Relaxed structures: P4mm PbTiO3(100) on I4/mmm KrF2(101)

2 cells of PbTiO3(100) on 2 of KrF2(101), with [001] along [010]; the film is strained by −2.1% and −2.9% in the plane and +2.2% along its normal. The learned potential PET-MAD placed the film on the substrate, for up to three pairs of terminations. DFT then relaxed up to 6 Å on each side of the interface, with the rest of the substrate held and the rest of the film rigid, and the same atoms of each slab alone.

The strained slab of P4mm PbTiO3(100) alone (30 O, 10 Pb and 10 Ti atoms), relaxed in r2SCAN+rVV10:
50
Lattice="4.014 0 0 0 7.6236 0 0 0 32" pbc="T T F"
O 0.938 3.748 7.036
O 0.936 7.561 7.14
O 2.926 1.837 7.24
O 2.927 5.662 7.237
Ti 0.708 1.87 7.308
Ti 0.708 5.623 7.307
Pb 2.679 7.553 8.915
O 0.899 1.891 9.143
Pb 2.656 3.74 9.107
O 0.899 5.612 9.141
O 2.917 1.864 11.143
O 0.967 3.752 11.147
O 2.917 5.65 11.143
O 0.956 7.563 11.137
Ti 0.69 1.818 11.17
Ti 0.689 5.648 11.17
O 0.943 1.87 13.119
Pb 2.57 3.679 13.119
O 0.943 5.682 13.119
Pb 2.57 7.49 13.119
Ti 0.691 1.808 15.109
O 2.919 1.903 15.11
O 0.976 3.763 15.107
Ti 0.691 5.62 15.109
O 2.919 5.715 15.11
O 0.976 7.574 15.107
O 0.943 1.87 17.099
Pb 2.57 3.679 17.099
O 0.943 5.682 17.099
Pb 2.57 7.49 17.099
Ti 0.691 1.808 19.089
O 2.919 1.903 19.091
O 0.976 3.763 19.087
Ti 0.691 5.62 19.089
O 2.919 5.715 19.091
O 0.976 7.574 19.087
Pb 2.554 3.715 21.039
Pb 2.554 7.527 21.039
O 0.951 1.858 21.059
O 0.951 5.67 21.059
Ti 0.677 1.844 23.1
O 2.909 1.856 23.088
O 1.01 3.755 23.071
Ti 0.677 5.656 23.1
O 2.909 5.667 23.088
O 1.01 7.567 23.071
O 0.974 1.845 24.981
Pb 2.395 3.747 24.983
O 0.974 5.657 24.981
Pb 2.395 7.559 24.983

The interface (24 F, 12 Kr, 30 O, 10 Pb and 10 Ti atoms), relaxed in r2SCAN+rVV10:
86
Lattice="4.014 0 0 0 7.6236 0 0 0 56" pbc="T T F"
F 1.99 2.047 7.533
F 3.997 5.859 7.533
Kr 1.99 0.51 8.657
Kr 3.997 4.322 8.657
F 4.001 2.774 9.776
F 1.994 6.586 9.776
F 4.006 0.578 11.318
F 1.999 4.39 11.318
Kr 2.001 2.866 12.464
Kr 4.008 6.678 12.464
F 2.007 1.352 13.618
F 0 5.164 13.618
F 0 2.913 15.012
F 2.007 6.725 15.012
Kr 0 1.283 16.022
Kr 2.007 5.095 16.022
F 2.007 3.465 17.031
F 0 7.277 17.031
F 2.007 1.215 18.425
F 0 5.027 18.425
Kr 0 3.397 19.434
Kr 2.007 7.209 19.434
F 0 1.767 20.443
F 2.007 5.579 20.443
F 2.007 3.328 21.837
F 0 7.14 21.837
Kr 0.006 5.53 22.836
Kr 2.017 1.728 22.887
F 2.023 0.13 23.926
F 0.008 3.929 23.879
F 2.115 5.406 25.117
F 3.997 1.942 25.488
Kr 2.045 3.841 26.132
Kr 0.345 7.502 26.722
F 1.986 2.363 27.479
F 2.637 5.806 28.577
Pb 0.653 6.184 29.355
Pb 2.336 2.423 29.809
O 0.634 0.576 29.913
O 0.614 4.146 29.898
O 0.639 6.177 31.698
Ti 0.392 0.487 31.919
O 0.677 2.369 31.854
Ti 0.389 4.269 31.922
O 2.63 0.505 31.978
O 2.624 4.217 31.957
Pb 2.333 2.409 33.835
Pb 2.337 6.229 33.84
O 0.65 0.405 33.869
O 0.649 4.297 33.865
O 2.645 0.404 35.854
Ti 0.417 0.499 35.852
O 0.702 2.356 35.85
O 2.645 4.216 35.854
Ti 0.417 4.311 35.852
O 0.702 6.168 35.85
O 0.669 0.437 37.843
Pb 2.296 2.44 37.843
O 0.669 4.249 37.843
Pb 2.296 6.252 37.843
O 2.645 0.404 39.834
Ti 0.417 0.499 39.833
O 0.702 2.356 39.831
O 2.645 4.216 39.834
Ti 0.417 4.311 39.833
O 0.702 6.168 39.831
O 0.669 0.437 41.823
Pb 2.296 2.44 41.823
O 0.669 4.249 41.823
Pb 2.296 6.252 41.823
Ti 0.414 0.481 43.77
O 2.645 0.452 43.794
O 0.693 2.366 43.794
Ti 0.414 4.293 43.77
O 2.645 4.264 43.794
O 0.693 6.178 43.794
O 0.63 0.458 45.79
O 0.63 4.27 45.79
Pb 2.37 2.387 45.915
Pb 2.37 6.199 45.915
Ti 0.426 0.474 47.628
Ti 0.426 4.285 47.628
O 2.648 0.46 47.707
O 2.648 4.272 47.707
O 0.658 2.366 47.85
O 0.658 6.178 47.85

The strained slab of P4mm PbTiO3(100) alone (30 O, 10 Pb and 10 Ti atoms), relaxed in r2SCAN+rVV10:
50
Lattice="4.014 0 0 0 7.6236 0 0 0 32" pbc="T T F"
O 0.713 0.282 7.056
Pb 2.142 2.198 7.052
O 0.713 4.095 7.056
Pb 2.142 6.008 7.052
Ti 0.43 0.287 8.937
O 2.653 0.274 8.947
Ti 0.43 4.099 8.938
O 2.653 4.087 8.947
O 0.759 2.188 8.966
O 0.76 6 8.966
O 0.698 0.272 10.978
Pb 2.312 2.224 10.997
O 0.697 4.084 10.977
Pb 2.312 6.036 10.998
O 2.669 0.226 12.95
Ti 0.441 0.321 12.948
O 0.727 2.179 12.946
O 2.669 4.038 12.95
Ti 0.441 4.133 12.948
O 0.727 5.99 12.946
O 0.693 0.259 14.938
Pb 2.321 2.263 14.939
O 0.693 4.071 14.938
Pb 2.321 6.074 14.939
O 2.669 0.226 16.93
Ti 0.441 0.321 16.928
O 0.727 2.179 16.926
O 2.669 4.038 16.93
Ti 0.441 4.133 16.928
O 0.727 5.99 16.926
O 0.693 0.259 18.919
Pb 2.321 2.263 18.919
O 0.693 4.071 18.919
Pb 2.321 6.074 18.919
Ti 0.439 0.304 20.866
O 2.67 0.274 20.889
O 0.717 2.188 20.889
Ti 0.439 4.115 20.866
O 2.67 4.086 20.889
O 0.717 6 20.889
O 0.654 0.28 22.886
O 0.654 4.092 22.886
Pb 2.394 2.209 23.011
Pb 2.394 6.021 23.011
Ti 0.451 0.296 24.724
Ti 0.451 4.108 24.724
O 2.673 0.282 24.802
O 2.673 4.094 24.802
O 0.682 2.188 24.946
O 0.682 6 24.946
